Relaxed structures: amorphous Zn0.8B0.2O1.1 on GaN

The learned potential PET-MAD made the insulator by melting and quenching. DFT then relaxed each cell, the stacks only partly.

A periodic stack with two interfaces, and hydrogen caps where the channel is cut (B14Ga120H18N120O86Zn56), relaxed in r2SCAN:
414
Lattice="9.5674 5.5237 0 -9.5674 5.5237 0 0 0 49.0278" pbc="T T T"
Ga -3.187 5.5 0.014
Ga 1.601 8.245 0.019
Ga -4.731 8.281 0.01
Ga -1.624 8.273 0.034
Ga 1.615 2.771 0.063
Ga 3.168 5.454 0.082
Ga 0.01 5.565 0.071
N -3.171 1.835 0.644
N 0.014 1.845 0.623
N -4.781 4.552 0.611
N -1.574 4.608 0.623
N 4.82 4.597 0.625
N -6.339 7.375 0.64
N -1.587 10.122 0.612
N 1.623 10.102 0.608
N 1.563 4.6 0.695
N -3.19 7.325 0.684
N 3.176 7.301 0.662
N -0.026 7.399 0.685
Ga -3.186 1.839 2.578
Ga -0.004 1.844 2.579
Ga -7.969 4.601 2.574
Ga -4.784 4.594 2.575
Ga -1.594 4.6 2.585
Ga 1.589 4.603 2.628
Ga 4.797 4.603 2.586
Ga 7.971 4.606 2.574
Ga -6.368 7.366 2.591
Ga -3.19 7.358 2.612
Ga -0.005 7.375 2.613
Ga 3.19 7.36 2.602
N 0 0 3.237
N -4.784 2.762 3.237
N -1.595 2.762 3.237
N 1.595 2.762 3.237
N 4.784 2.762 3.237
N -6.378 5.524 3.237
N -3.189 5.524 3.237
N 0 5.524 3.237
N 3.189 5.524 3.237
N 6.378 5.524 3.237
N -1.595 8.286 3.237
N 1.595 8.286 3.237
Ga 0 0 5.194
Ga -4.784 2.762 5.194
Ga -1.595 2.762 5.194
Ga 1.595 2.762 5.194
Ga 4.784 2.762 5.194
Ga -6.378 5.524 5.194
Ga -3.189 5.524 5.194
Ga 0 5.524 5.194
Ga 3.189 5.524 5.194
Ga 6.378 5.524 5.194
Ga -1.595 8.286 5.194
Ga 1.595 8.286 5.194
N -3.189 1.841 5.835
N 0 1.841 5.835
N 3.189 1.841 5.835
N -7.973 4.603 5.835
N -4.784 4.603 5.835
N -1.595 4.603 5.835
N 1.595 4.603 5.835
N 4.784 4.603 5.835
N 7.973 4.603 5.835
N -3.189 7.365 5.835
N 0 7.365 5.835
N 3.189 7.365 5.835
Ga -3.189 1.841 7.791
Ga 0 1.841 7.791
Ga 3.189 1.841 7.791
Ga -7.973 4.603 7.791
Ga -4.784 4.603 7.791
Ga -1.595 4.603 7.791
Ga 1.595 4.603 7.791
Ga 4.784 4.603 7.791
Ga 7.973 4.603 7.791
Ga -3.189 7.365 7.791
Ga 0 7.365 7.791
Ga 3.189 7.365 7.791
N 0 0 8.432
N -4.784 2.762 8.432
N -1.595 2.762 8.432
N 1.595 2.762 8.432
N 4.784 2.762 8.432
N -6.378 5.524 8.432
N -3.189 5.524 8.432
N 0 5.524 8.432
N 3.189 5.524 8.432
N 6.378 5.524 8.432
N -1.595 8.286 8.432
N 1.595 8.286 8.432
Ga 0 0 10.389
Ga -4.784 2.762 10.389
Ga -1.595 2.762 10.389
Ga 1.595 2.762 10.389
Ga 4.784 2.762 10.389
Ga -6.378 5.524 10.389
Ga -3.189 5.524 10.389
Ga 0 5.524 10.389
Ga 3.189 5.524 10.389
Ga 6.378 5.524 10.389
Ga -1.595 8.286 10.389
Ga 1.595 8.286 10.389
N -3.189 1.841 11.029
N 0 1.841 11.029
N 3.189 1.841 11.029
N -7.973 4.603 11.029
N -4.784 4.603 11.029
N -1.595 4.603 11.029
N 1.595 4.603 11.029
N 4.784 4.603 11.029
N 7.973 4.603 11.029
N -3.189 7.365 11.029
N 0 7.365 11.029
N 3.189 7.365 11.029
H -3.189 1.841 12.049
H 0 1.841 12.049
H 3.189 1.841 12.049
H -7.973 4.603 12.049
H -1.595 4.603 12.049
H 4.784 4.603 12.049
H -3.189 7.365 12.049
H 0 7.365 12.049
H 3.189 7.365 12.049
H -3.189 1.841 16.009
H 0 1.841 16.009
H 3.189 1.841 16.009
H -7.973 4.603 16.009
H -1.595 4.603 16.009
H 4.784 4.603 16.009
H -3.189 7.365 16.009
H 0 7.365 16.009
H 3.189 7.365 16.009
N -3.189 1.841 17.029
N 0 1.841 17.029
N 3.189 1.841 17.029
N -7.973 4.603 17.029
N -4.784 4.603 17.029
N -1.595 4.603 17.029
N 1.595 4.603 17.029
N 4.784 4.603 17.029
N 7.973 4.603 17.029
N -3.189 7.365 17.029
N 0 7.365 17.029
N 3.189 7.365 17.029
Ga 0 0 17.669
Ga -4.784 2.762 17.669
Ga -1.595 2.762 17.669
Ga 1.595 2.762 17.669
Ga 4.784 2.762 17.669
Ga -6.378 5.524 17.669
Ga -3.189 5.524 17.669
Ga 0 5.524 17.669
Ga 3.189 5.524 17.669
Ga 6.378 5.524 17.669
Ga -1.595 8.286 17.669
Ga 1.595 8.286 17.669
N 0 0 19.626
N -4.784 2.762 19.626
N -1.595 2.762 19.626
N 1.595 2.762 19.626
N 4.784 2.762 19.626
N -6.378 5.524 19.626
N -3.189 5.524 19.626
N 0 5.524 19.626
N 3.189 5.524 19.626
N 6.378 5.524 19.626
N -1.595 8.286 19.626
N 1.595 8.286 19.626
Ga -3.189 1.841 20.266
Ga 0 1.841 20.266
Ga 3.189 1.841 20.266
Ga -7.973 4.603 20.266
Ga -4.784 4.603 20.266
Ga -1.595 4.603 20.266
Ga 1.595 4.603 20.266
Ga 4.784 4.603 20.266
Ga 7.973 4.603 20.266
Ga -3.189 7.365 20.266
Ga 0 7.365 20.266
Ga 3.189 7.365 20.266
N -3.189 1.841 22.223
N 0 1.841 22.223
N 3.189 1.841 22.223
N -7.973 4.603 22.223
N -4.784 4.603 22.223
N -1.595 4.603 22.223
N 1.595 4.603 22.223
N 4.784 4.603 22.223
N 7.973 4.603 22.223
N -3.189 7.365 22.223
N 0 7.365 22.223
N 3.189 7.365 22.223
Ga 0 0 22.863
Ga -4.784 2.762 22.863
Ga -1.595 2.762 22.863
Ga 1.595 2.762 22.863
Ga 4.784 2.762 22.863
Ga -6.378 5.524 22.863
Ga -3.189 5.524 22.863
Ga 0 5.524 22.863
Ga 3.189 5.524 22.863
Ga 6.378 5.524 22.863
Ga -1.595 8.286 22.863
Ga 1.595 8.286 22.863
N 0 0 24.82
N -4.784 2.762 24.82
N -1.595 2.762 24.82
N 1.595 2.762 24.82
N 4.784 2.762 24.82
N -6.378 5.524 24.82
N -3.189 5.524 24.82
N 0 5.524 24.82
N 3.189 5.524 24.82
N 6.378 5.524 24.82
N -1.595 8.286 24.82
N 1.595 8.286 24.82
Ga 1.59 4.6 25.436
Ga 3.189 7.375 25.447
Ga -3.19 1.846 25.464
Ga -0.001 1.844 25.486
Ga 3.186 1.845 25.463
Ga -7.976 4.607 25.452
Ga -4.788 4.609 25.468
Ga -1.593 4.607 25.499
Ga 4.78 4.605 25.456
Ga -3.187 7.371 25.468
Ga -0.007 7.368 25.47
Ga -1.597 10.124 25.484
N -3.203 1.873 27.404
N 3.168 1.868 27.408
N -7.998 4.626 27.382
N -4.812 4.641 27.42
N 1.578 4.612 27.361
N 4.74 4.634 27.403
N 7.945 4.611 27.443
N -3.203 7.396 27.409
N -0.03 7.381 27.415
N 3.179 7.407 27.387
N -0.008 1.865 27.456
N -1.595 4.636 27.495
Ga 3.136 5.568 27.945
Ga -4.792 2.796 28.039
Ga 4.769 2.789 28.032
Ga -6.43 5.558 28.028
Ga 6.342 5.551 28.041
Ga 1.565 8.31 28.021
Ga -1.619 2.765 28.095
Ga 1.593 2.804 28.067
Ga 9.553 5.526 28.059
Ga -3.224 5.573 28.061
Ga 0.037 5.558 28.06
Ga -1.621 8.287 28.119
O 2.906 5.707 29.841
O 1.549 8.32 29.845
O 4.74 2.809 29.873
O -4.819 2.852 29.903
O 1.655 2.935 29.941
O -6.567 5.611 29.907
O -3.373 5.636 29.916
O 0.441 5.569 29.896
O 6.184 5.598 29.865
O 0.032 11.005 29.914
O -1.687 2.722 29.959
O -1.641 8.247 29.976
B 1.624 5.964 30.54
Zn 3.047 9.274 30.568
Zn 3.217 3.785 30.718
Zn -4.932 6.518 30.732
Zn 4.642 6.467 30.665
Zn -0.02 9.147 30.734
Zn 1.511 1.101 30.834
Zn -3.121 3.863 30.773
Zn -1.41 0.917 30.898
Zn -0.147 3.714 31.014
Zn 6.258 3.909 30.98
Zn -2.005 6.639 31.165
O 1.715 6.162 31.843
O -1.527 4.868 31.861
O 0.155 1.957 31.957
O 4.354 4.403 32.125
O 7.445 5.155 32.182
O -3.133 7.873 32.315
O -5.738 6.53 32.454
O 4.859 7.139 32.511
O 3.169 8.832 32.464
B -5.091 2.95 32.556
O -4.128 3.932 32.59
O 0.091 8.837 32.6
Zn 1.59 7.653 33.024
Zn 4.539 2.685 33.071
Zn -1.782 8.867 33.249
Zn 6.708 6.498 33.26
Zn -2.231 4.293 33.545
Zn 4.101 5.591 33.706
Zn -4.976 5.413 33.832
Zn -0.089 1.997 33.867
O -1.98 2.48 34.126
O 3.106 2.926 34.47
B 2.135 3.914 34.594
O 2.455 5.243 34.589
Zn 0.359 9.662 34.556
O 0.827 3.518 34.833
O -3.159 5.459 34.788
O 5.653 5.952 34.829
O 0.561 0.496 34.941
O 1.609 8.225 34.905
O -1.429 9.13 35.091
Zn -7.223 6.801 35.239
O -5.986 5.359 35.483
Zn -3.161 2.088 35.75
Zn 6.823 4.745 35.754
Zn 1.8 6.594 36.002
Zn 3.062 9.147 36.029
B -3.122 5.141 36.125
O -3.407 3.854 36.56
O 3.535 7.391 36.558
Zn -0.1 0.903 36.828
Zn 0.714 3.637 36.811
O 7.578 6.417 36.795
O 1.592 1.878 37.141
O -2.702 6.074 37.089
O 0.824 5.527 37.26
O 6.413 3.911 37.496
O -7.26 4.378 37.942
Zn -1.014 5.563 37.852
Zn -6.659 6.242 37.947
O -0.893 3.527 38.071
Zn -3.697 7.6 38.059
Zn -1.359 8.94 38.132
O 0.515 8.299 38.226
B 1.028 9.589 38.219
Zn 3.798 7.048 38.322
Zn -2.877 3.388 38.394
Zn 6.691 5.723 38.381
O 0.031 10.573 38.411
O 5.612 7.27 38.804
O -5.128 6.682 38.893
Zn 0.37 3.828 39.529
Zn 0.911 6.917 39.589
O -2.419 8.107 39.574
O 2.703 6.201 39.661
O -0.604 5.625 39.921
O -3.531 3.991 40.174
B 3.11 4.958 40.153
Zn -0.335 0.261 40.282
O 2.152 3.961 40.338
O 7.301 5.654 40.272
Zn -4.498 5.796 40.449
O 4.412 4.749 40.489
O -0.115 2.209 40.61
Zn 6.267 3.994 40.556
Zn 5.947 7.399 40.685
Zn -1.518 7.188 40.989
Zn -2.02 4.637 41.139
O 0.183 8.073 41.182
O 0.907 10.361 41.51
Zn 2.728 2.782 41.809
O -3 6.234 41.766
B -0.2 2.595 41.901
B 0.293 9.208 41.942
O -5.889 6.635 41.961
O -1.111 3.484 42.367
O 5.387 7.047 42.421
O 6.096 3.57 42.501
Zn 4.883 5.215 42.555
O 0.777 2.109 42.778
Zn -7.103 5.378 42.847
Zn -4.23 7.293 42.916
O 3.261 4.193 43.063
O -0.23 9.188 43.25
Zn 4.421 8.212 43.493
O 2.805 9.129 43.591
Zn -2.009 9.019 43.775
B 0.53 1.527 44.039
Zn -1.525 3.42 44.28
B 3.243 4.642 44.354
Zn 1.291 8.423 44.372
O -3.64 3.679 44.517
B -3.367 5.064 44.472
O -4.338 6.023 44.47
O -8.036 6.261 44.484
O -2.011 5.318 44.578
O 4.019 5.737 44.645
O -0.658 1.759 44.687
O -3.106 8.646 45.215
O 2.484 3.925 45.259
O 0.349 7.167 45.341
Zn -1.549 6.287 46.192
Zn -4.783 6.409 46.342
Zn 4.678 6.12 46.407
Zn -7.916 6.379 46.412
Zn -1.495 0.98 46.455
B -3.103 8.461 46.542
Zn -3.454 3.512 46.591
B 2.487 3.974 46.627
B 0.741 7.019 46.643
O -1.735 2.805 47.139
O 6.443 5.552 47.094
O 0.062 0.141 47.189
O 1.85 2.917 47.241
O -3.201 5.43 47.163
O -6.315 5.712 47.182
O 4.689 7.942 47.187
O -1.915 8.124 47.205
O -4.359 8.229 47.165
O 3.124 5.016 47.279
O 0.095 5.914 47.26
O 1.559 7.894 47.251
Ga -1.587 2.769 48.983
Ga -6.351 5.516 49.009
Ga 6.407 5.54 48.955
Ga 4.755 8.202 49.014
Ga 0.023 11.029 49.007

A periodic stack with two interfaces, and hydrogen caps where the channel is cut (B14Ga120H18N120O86Zn56), relaxed in r2SCAN:
414
Lattice="9.5674 5.5237 0 -9.5674 5.5237 0 0 0 48.8525" pbc="T T T"
Ga -1.581 2.725 0.047
Ga -6.38 5.544 0.04
Ga 6.433 5.544 0.009
Ga -1.606 8.315 0.038
Ga -0.022 0.036 0.077
Ga -4.759 2.782 0.057
Ga 1.566 2.809 0.078
N 3.207 1.884 0.599
N -7.988 4.636 0.648
N -1.608 4.588 0.615
N 4.829 4.605 0.586
N -3.208 7.383 0.616
N -0.01 7.378 0.638
N 3.188 7.381 0.603
N -3.191 1.843 0.683
N 0.007 1.855 0.711
N -4.795 4.62 0.66
N 1.612 4.646 0.66
N 7.983 4.62 0.685
Ga 0 1.843 2.634
Ga 3.199 1.851 2.574
Ga -7.976 4.606 2.598
Ga -4.783 4.606 2.605
Ga -1.597 4.601 2.577
Ga 1.597 4.615 2.599
Ga 4.791 4.598 2.56
Ga 7.972 4.605 2.619
Ga -3.198 7.37 2.576
Ga 0 7.366 2.586
Ga 3.186 7.365 2.575
Ga 6.378 7.364 2.615
N 0 0 3.237
N -4.784 2.762 3.237
N -1.595 2.762 3.237
N 1.595 2.762 3.237
N 4.784 2.762 3.237
N -6.378 5.524 3.237
N -3.189 5.524 3.237
N 0 5.524 3.237
N 3.189 5.524 3.237
N 6.378 5.524 3.237
N -1.595 8.286 3.237
N 1.595 8.286 3.237
Ga 0 0 5.194
Ga -4.784 2.762 5.194
Ga -1.595 2.762 5.194
Ga 1.595 2.762 5.194
Ga 4.784 2.762 5.194
Ga -6.378 5.524 5.194
Ga -3.189 5.524 5.194
Ga 0 5.524 5.194
Ga 3.189 5.524 5.194
Ga 6.378 5.524 5.194
Ga -1.595 8.286 5.194
Ga 1.595 8.286 5.194
N -3.189 1.841 5.835
N 0 1.841 5.835
N 3.189 1.841 5.835
N -7.973 4.603 5.835
N -4.784 4.603 5.835
N -1.595 4.603 5.835
N 1.595 4.603 5.835
N 4.784 4.603 5.835
N 7.973 4.603 5.835
N -3.189 7.365 5.835
N 0 7.365 5.835
N 3.189 7.365 5.835
Ga -3.189 1.841 7.792
Ga 0 1.841 7.792
Ga 3.189 1.841 7.792
Ga -7.973 4.603 7.792
Ga -4.784 4.603 7.792
Ga -1.595 4.603 7.792
Ga 1.595 4.603 7.792
Ga 4.784 4.603 7.792
Ga 7.973 4.603 7.792
Ga -3.189 7.365 7.792
Ga 0 7.365 7.792
Ga 3.189 7.365 7.792
N 0 0 8.432
N -4.784 2.762 8.432
N -1.595 2.762 8.432
N 1.595 2.762 8.432
N 4.784 2.762 8.432
N -6.378 5.524 8.432
N -3.189 5.524 8.432
N 0 5.524 8.432
N 3.189 5.524 8.432
N 6.378 5.524 8.432
N -1.595 8.286 8.432
N 1.595 8.286 8.432
Ga 0 0 10.389
Ga -4.784 2.762 10.389
Ga -1.595 2.762 10.389
Ga 1.595 2.762 10.389
Ga 4.784 2.762 10.389
Ga -6.378 5.524 10.389
Ga -3.189 5.524 10.389
Ga 0 5.524 10.389
Ga 3.189 5.524 10.389
Ga 6.378 5.524 10.389
Ga -1.595 8.286 10.389
Ga 1.595 8.286 10.389
N -3.189 1.841 11.029
N 0 1.841 11.029
N 3.189 1.841 11.029
N -7.973 4.603 11.029
N -4.784 4.603 11.029
N -1.595 4.603 11.029
N 1.595 4.603 11.029
N 4.784 4.603 11.029
N 7.973 4.603 11.029
N -3.189 7.365 11.029
N 0 7.365 11.029
N 3.189 7.365 11.029
H -3.189 1.841 12.049
H 0 1.841 12.049
H 3.189 1.841 12.049
H -7.973 4.603 12.049
H -1.595 4.603 12.049
H 4.784 4.603 12.049
H -3.189 7.365 12.049
H 0 7.365 12.049
H 3.189 7.365 12.049
H -3.189 1.841 16.009
H 0 1.841 16.009
H 3.189 1.841 16.009
H -7.973 4.603 16.009
H -1.595 4.603 16.009
H 4.784 4.603 16.009
H -3.189 7.365 16.009
H 0 7.365 16.009
H 3.189 7.365 16.009
N -3.189 1.841 17.029
N 0 1.841 17.029
N 3.189 1.841 17.029
N -7.973 4.603 17.029
N -4.784 4.603 17.029
N -1.595 4.603 17.029
N 1.595 4.603 17.029
N 4.784 4.603 17.029
N 7.973 4.603 17.029
N -3.189 7.365 17.029
N 0 7.365 17.029
N 3.189 7.365 17.029
Ga 0 0 17.669
Ga -4.784 2.762 17.669
Ga -1.595 2.762 17.669
Ga 1.595 2.762 17.669
Ga 4.784 2.762 17.669
Ga -6.378 5.524 17.669
Ga -3.189 5.524 17.669
Ga 0 5.524 17.669
Ga 3.189 5.524 17.669
Ga 6.378 5.524 17.669
Ga -1.595 8.286 17.669
Ga 1.595 8.286 17.669
N 0 0 19.626
N -4.784 2.762 19.626
N -1.595 2.762 19.626
N 1.595 2.762 19.626
N 4.784 2.762 19.626
N -6.378 5.524 19.626
N -3.189 5.524 19.626
N 0 5.524 19.626
N 3.189 5.524 19.626
N 6.378 5.524 19.626
N -1.595 8.286 19.626
N 1.595 8.286 19.626
Ga -3.189 1.841 20.266
Ga 0 1.841 20.266
Ga 3.189 1.841 20.266
Ga -7.973 4.603 20.266
Ga -4.784 4.603 20.266
Ga -1.595 4.603 20.266
Ga 1.595 4.603 20.266
Ga 4.784 4.603 20.266
Ga 7.973 4.603 20.266
Ga -3.189 7.365 20.266
Ga 0 7.365 20.266
Ga 3.189 7.365 20.266
N -3.189 1.841 22.223
N 0 1.841 22.223
N 3.189 1.841 22.223
N -7.973 4.603 22.223
N -4.784 4.603 22.223
N -1.595 4.603 22.223
N 1.595 4.603 22.223
N 4.784 4.603 22.223
N 7.973 4.603 22.223
N -3.189 7.365 22.223
N 0 7.365 22.223
N 3.189 7.365 22.223
Ga 0 0 22.863
Ga -4.784 2.762 22.863
Ga -1.595 2.762 22.863
Ga 1.595 2.762 22.863
Ga 4.784 2.762 22.863
Ga -6.378 5.524 22.863
Ga -3.189 5.524 22.863
Ga 0 5.524 22.863
Ga 3.189 5.524 22.863
Ga 6.378 5.524 22.863
Ga -1.595 8.286 22.863
Ga 1.595 8.286 22.863
N 0 0 24.82
N -4.784 2.762 24.82
N -1.595 2.762 24.82
N 1.595 2.762 24.82
N 4.784 2.762 24.82
N -6.378 5.524 24.82
N -3.189 5.524 24.82
N 0 5.524 24.82
N 3.189 5.524 24.82
N 6.378 5.524 24.82
N -1.595 8.286 24.82
N 1.595 8.286 24.82
Ga -4.789 4.602 25.418
Ga -1.597 4.601 25.448
Ga -0.001 1.839 25.451
Ga -7.964 4.603 25.481
Ga 1.589 4.599 25.455
Ga 4.788 4.599 25.477
Ga -6.374 7.358 25.486
Ga -3.189 7.373 25.478
Ga 0.003 7.376 25.489
Ga 3.188 7.371 25.471
Ga 6.372 7.354 25.473
Ga -1.593 10.12 25.493
N -4.787 4.591 27.319
N -0.015 1.827 27.379
N -7.937 4.601 27.432
N -1.619 4.592 27.394
N 1.567 4.585 27.392
N 4.784 4.577 27.43
N -6.374 7.335 27.45
N 6.355 7.312 27.427
N -3.197 7.366 27.439
N 3.2 7.368 27.419
N 0.018 7.383 27.451
N -1.578 10.087 27.453
Ga -1.616 2.726 27.996
Ga 1.574 2.733 28.033
Ga -4.775 2.784 28.023
Ga -9.542 5.517 28.041
Ga -3.233 5.506 27.952
Ga -0.022 5.526 28.011
Ga 3.171 5.511 27.989
Ga -6.326 5.482 28.084
Ga 6.391 5.466 28.11
Ga -1.595 8.249 28.15
Ga -4.8 8.274 28.105
Ga 1.63 8.298 28.113
O -1.688 2.728 29.84
O -4.695 3.156 29.837
O -3.468 5.378 29.832
O 3.065 5.48 29.812
O 1.537 2.704 29.87
O -5.954 5.308 29.936
O -0.186 5.533 29.861
O -9.434 5.582 29.864
O 6.417 5.324 29.971
O -1.677 8.069 30.013
O -4.826 8.252 29.99
O 1.737 8.377 29.973
B -4.75 4.525 30.353
Zn -1.715 4.54 30.465
Zn 1.429 4.746 30.665
Zn -3.304 7.288 30.744
Zn -0.028 1.896 30.812
Zn 4.59 4.673 30.832
Zn 3.08 1.905 30.913
Zn 6.409 7.206 30.92
Zn 8.132 4.816 30.951
Zn 3.034 7.194 30.966
Zn 0.068 7.539 30.988
Zn 1.509 10.132 30.974
O 4.717 6.535 31.746
O -4.537 4.457 31.791
O -1.468 1.139 31.924
O 3.259 3.58 32.048
O 1.415 6.47 31.979
O -0.153 9.279 31.962
O -7.48 6.162 32.136
O 0.85 3.607 32.245
B -3.46 5.15 32.308
O -2.208 4.559 32.374
O -3.637 6.489 32.624
B 2.147 3.822 32.809
Zn -0.584 4.258 33.407
B -7.193 5.672 33.393
O -7.302 4.309 33.575
Zn 4.795 6.465 33.636
Zn -1.306 1.253 33.812
Zn 0.266 9.358 33.812
Zn 1.631 6.333 33.91
O 2.19 4.311 34.075
Zn -4.699 6.336 34.31
O 6.483 6.234 34.365
O -6.694 6.503 34.417
O 0.141 0.098 34.607
O 3.287 6.983 34.619
Zn 3.493 8.794 34.593
O -0.443 2.802 34.764
O 0.249 7.704 34.791
O -0.358 5.472 34.97
Zn 1.519 2.767 35.094
O -4.723 4.446 35.138
B -0.565 6.78 35.356
O -3.874 7.146 35.806
B -0.132 0.146 35.955
Zn 6.4 5.48 35.988
Zn -1.077 4.006 36.149
B -3.848 4.055 36.138
O -2.803 4.981 36.355
O 8.327 5.026 36.385
O -1.478 7.029 36.383
O 2.822 2.764 36.534
Zn -6.896 6.284 36.559
B -2.902 6.461 36.608
O 0.688 0.846 36.831
O -3.863 2.867 36.761
Zn 4.855 2.897 36.982
O 5.911 4.476 37.456
O -0.813 3.48 37.954
O -6.166 5.371 38.049
O -3.132 6.712 38.02
Zn -1.692 10.023 38.145
Zn 2.5 3.576 38.214
Zn -3.345 2.113 38.446
Zn -1.222 6.959 38.427
Zn -0.073 1.666 38.504
O 4.225 2.842 38.94
B -1.432 4.116 39.018
O 7.759 6.345 38.952
Zn -4.736 6.393 38.975
O 2.625 5.36 39.135
O -0.828 8.657 39.122
Zn -6.988 4.087 39.162
O 4.631 6.625 39.191
Zn 5.045 4.623 39.257
B 3.26 6.602 39.255
O -0.965 5.337 39.455
O 1.343 2.684 39.596
O 2.468 7.72 39.559
O -2.471 3.469 39.663
O -8.401 5.307 39.976
Zn -7.095 6.86 40.246
Zn 1.89 4.248 40.683
O -5.529 5.955 40.739
Zn -1.851 8.787 40.712
O 6.236 4.42 40.849
Zn 7.507 6.058 40.82
Zn 1.137 7.427 41.083
B 0.706 10.288 41.147
Zn -1.089 5.753 41.394
Zn -2.757 3.345 41.612
O 0.847 5.571 41.659
O 1.493 9.289 41.715
O -0.473 10.698 41.753
O -0.898 7.664 41.877
O 3.272 4.05 42.097
O -2.784 5.148 42.085
O -2.72 1.621 42.218
Zn 5.079 4.14 42.412
Zn -4.817 5.845 42.396
O 0.842 2.005 43.226
Zn 2.061 5.139 43.185
O 2.498 6.994 43.444
Zn -1.398 8.643 43.477
Zn -0.207 0.479 43.624
Zn 1.681 8.916 43.589
Zn 6.498 6.238 43.85
O 6.375 4.21 43.877
Zn -2.58 5.559 43.984
B 3.589 7.466 44.122
B 1.692 2.46 44.152
O -4.509 5.833 44.187
O 0.102 9.653 44.378
O 4.672 6.697 44.473
O 3.454 8.808 44.471
O 1.674 3.836 44.597
O -2.079 7.317 44.711
O 2.528 1.656 44.906
O -1.688 4.209 44.99
O -1.55 0.956 45.065
Zn -3.177 8.748 45.653
Zn -0.027 3.876 45.92
Zn -5.041 6.444 45.878
Zn -3.003 3.682 46.241
Zn 2.978 3.694 46.178
Zn -6.326 3.658 46.341
Zn -1.539 6.447 46.331
Zn -0.086 9.296 46.264
Zn 1.488 0.984 46.392
Zn 4.926 6.414 46.375
B -1.605 0.969 46.474
O 4.757 2.757 46.779
O -0.265 0.216 47.02
O -4.635 2.81 47.023
O 3.422 5.409 46.992
O -6.444 5.529 47.02
O -0.056 5.505 47.027
O -3.3 5.563 46.996
O 6.731 5.753 46.99
O -1.653 8.429 47.046
O 1.541 8.552 47.012
O -1.58 2.351 47.056
O 1.399 2.843 47.097
Ga 4.804 2.779 48.718
Ga -3.21 5.537 48.841
Ga 0.011 5.531 48.839
Ga 3.203 5.529 48.815
Ga 1.572 8.302 48.828
